Relaxed point defects in LaMg4Rh2 (P42/mnm)

Each is one defect in a periodic cell, named by the atoms that it adds and removes. Nearby atoms may have rearranged, and its site needn't be the most stable one. Unless it was free, the lattice is the bulk crystal's, which may come from another functional.

One La vacancy (La7Mg32Rh16), relaxed in r2SCAN:
55
Lattice="0 -8.523 7.9008 -8.523 0 7.9008 -17.046 -17.046 15.8017" pbc="T T T"
Rh -2.64 -2.64 3.806
La -4.261 -4.261 5.844
La -8.523 -8.523 7.901
Mg -3.435 -7.054 7.901
Rh -5.828 -5.828 7.901
Mg -7.054 -3.435 7.901
Mg -2.792 -9.288 9.752
Mg -9.288 -2.792 9.752
Rh -7.018 -10.028 9.879
Mg -5.623 -7.623 9.914
Rh -10.028 -7.018 9.879
Mg -7.623 -5.623 9.914
Mg -7.126 -11.965 11.757
Mg -5.081 -9.92 11.757
Mg -11.965 -7.126 11.757
Mg -9.92 -5.081 11.757
La -8.523 -8.523 11.872
Rh -11.163 -11.163 11.996
Rh -6.764 -10.281 13.733
Rh -10.281 -6.764 13.733
Mg -7.623 -14.146 13.789
Mg -14.146 -7.623 13.789
La -12.784 -12.784 13.898
Mg -9.288 -11.315 13.95
Mg -11.315 -9.288 13.95
Mg -11.891 -15.714 15.802
Rh -14.277 -14.277 15.802
Mg -9.855 -13.678 15.802
Mg -15.714 -11.891 15.802
Rh -11.292 -11.292 15.802
Mg -13.678 -9.855 15.802
Mg -14.254 -16.281 17.653
Mg -16.281 -14.254 17.653
La -12.784 -12.784 17.705
Mg -11.423 -17.946 17.814
Mg -17.946 -11.423 17.814
Rh -15.287 -18.804 17.87
Rh -18.804 -15.287 17.87
Rh -14.406 -14.406 19.608
La -17.046 -17.046 19.731
Mg -15.649 -20.488 19.846
Mg -13.604 -18.443 19.846
Mg -20.488 -15.649 19.846
Mg -18.443 -13.604 19.846
Mg -17.946 -19.946 21.69
Rh -15.541 -18.551 21.724
Mg -19.946 -17.946 21.69
Rh -18.551 -15.541 21.724
Mg -16.281 -22.777 21.851
Mg -22.777 -16.281 21.851
Mg -18.515 -22.134 23.702
Rh -19.741 -19.741 23.702
Mg -22.134 -18.515 23.702
La -21.307 -21.307 25.759
Rh -22.929 -22.929 27.797

One Mg vacancy (La8Mg31Rh16), relaxed in r2SCAN:
55
Lattice="0 -8.523 7.9008 -8.523 0 7.9008 -17.046 -17.046 15.8017" pbc="T T T"
Rh -2.685 -2.738 3.987
La -4.268 -4.243 5.92
La -8.51 -8.462 7.901
Mg -3.428 -7.178 7.901
Rh -5.81 -5.787 7.901
Mg -7.139 -3.384 7.901
Mg -2.94 -9.448 9.824
Mg -5.643 -7.654 9.869
Rh -10.065 -6.944 9.911
Mg -7.646 -5.619 9.889
Mg -9.41 -2.907 9.867
Rh -7.049 -9.947 9.968
Mg -7.176 -11.911 11.832
Rh -11.208 -11.261 11.815
Mg -5.117 -9.93 11.848
La -8.511 -8.519 11.87
Mg -11.894 -7.154 11.909
Mg -9.841 -5.135 11.951
Mg -7.646 -14.142 13.813
La -12.734 -12.869 13.811
Mg -9.41 -11.43 13.835
Rh -6.98 -10.082 13.822
Mg -14.166 -7.654 13.834
Mg -11.463 -9.448 13.878
Rh -10.04 -7.02 13.885
La -17.026 -17.039 15.802
Mg -11.848 -15.741 15.802
Rh -14.158 -14.485 15.802
Mg -9.889 -13.672 15.802
Rh -11.324 -11.323 15.802
Mg -13.912 -10.195 15.802
Mg -16.102 -14.065 17.597
Mg -17.839 -11.396 17.627
Rh -18.563 -15.543 17.718
Rh -15.503 -18.605 17.782
Mg -11.369 -17.917 17.798
Mg -14.15 -16.195 17.818
La -12.734 -12.869 17.793
La -17.034 -17.042 19.733
Mg -20.417 -15.677 19.695
Rh -14.329 -14.3 19.723
Mg -18.364 -13.658 19.653
Mg -15.699 -20.434 19.771
Mg -13.64 -18.453 19.756
Rh -15.572 -18.47 21.635
Mg -19.892 -17.917 21.706
Mg -22.673 -16.195 21.686
Rh -18.588 -15.467 21.693
Mg -16.102 -22.588 21.907
Mg -17.839 -19.919 21.877
Mg -18.508 -22.183 23.702
Rh -19.801 -19.747 23.702
Mg -22.182 -18.384 23.702
La -21.314 -21.289 25.684
Rh -22.852 -22.823 27.682

One Rh vacancy (La8Mg32Rh15), relaxed in r2SCAN:
55
Lattice="0 -8.523 7.9008 -8.523 0 7.9008 -17.046 -17.046 15.8017" pbc="T T T"
Rh -2.73 -2.73 3.977
La -4.256 -4.256 5.95
La -8.489 -8.489 7.901
Mg -3.402 -7.158 7.901
Rh -5.807 -5.807 7.901
Mg -7.158 -3.402 7.901
Rh -6.971 -10.057 9.885
Mg -2.908 -9.406 9.892
Mg -5.629 -7.647 9.895
Rh -10.057 -6.971 9.885
Mg -7.647 -5.629 9.895
Mg -9.406 -2.908 9.892
Mg -7.15 -11.912 11.842
Rh -11.253 -11.253 11.825
Mg -11.912 -7.15 11.842
Mg -5.139 -9.894 11.877
La -8.516 -8.516 11.875
Mg -9.894 -5.139 11.877
La -12.743 -12.743 13.734
Mg -7.647 -14.152 13.807
Mg -9.406 -11.431 13.811
Rh -7.009 -10.062 13.839
Mg -11.431 -9.406 13.811
Mg -14.152 -7.647 13.807
Rh -10.062 -7.009 13.839
Mg -11.83 -15.753 15.802
Mg -9.912 -13.658 15.802
Mg -15.753 -11.83 15.802
Rh -11.277 -11.277 15.802
Mg -13.658 -9.912 15.802
La -8.591 -8.591 15.802
Rh -15.532 -18.585 17.765
Mg -11.405 -17.913 17.767
Mg -14.154 -16.192 17.763
Rh -18.585 -15.532 17.765
Mg -16.192 -14.154 17.763
Mg -17.913 -11.405 17.767
La -12.743 -12.743 17.869
Mg -13.662 -18.417 19.727
La -17.039 -17.039 19.728
Rh -14.313 -14.313 19.683
Mg -18.417 -13.662 19.727
Mg -15.673 -20.435 19.761
Mg -20.435 -15.673 19.761
Mg -16.192 -22.677 21.741
Mg -17.913 -19.928 21.738
Rh -15.494 -18.58 21.718
Mg -19.928 -17.913 21.738
Mg -22.677 -16.192 21.741
Rh -18.58 -15.494 21.718
Mg -18.416 -22.182 23.702
Rh -19.781 -19.781 23.702
Mg -22.182 -18.416 23.702
La -21.302 -21.302 25.653
Rh -22.836 -22.836 27.722
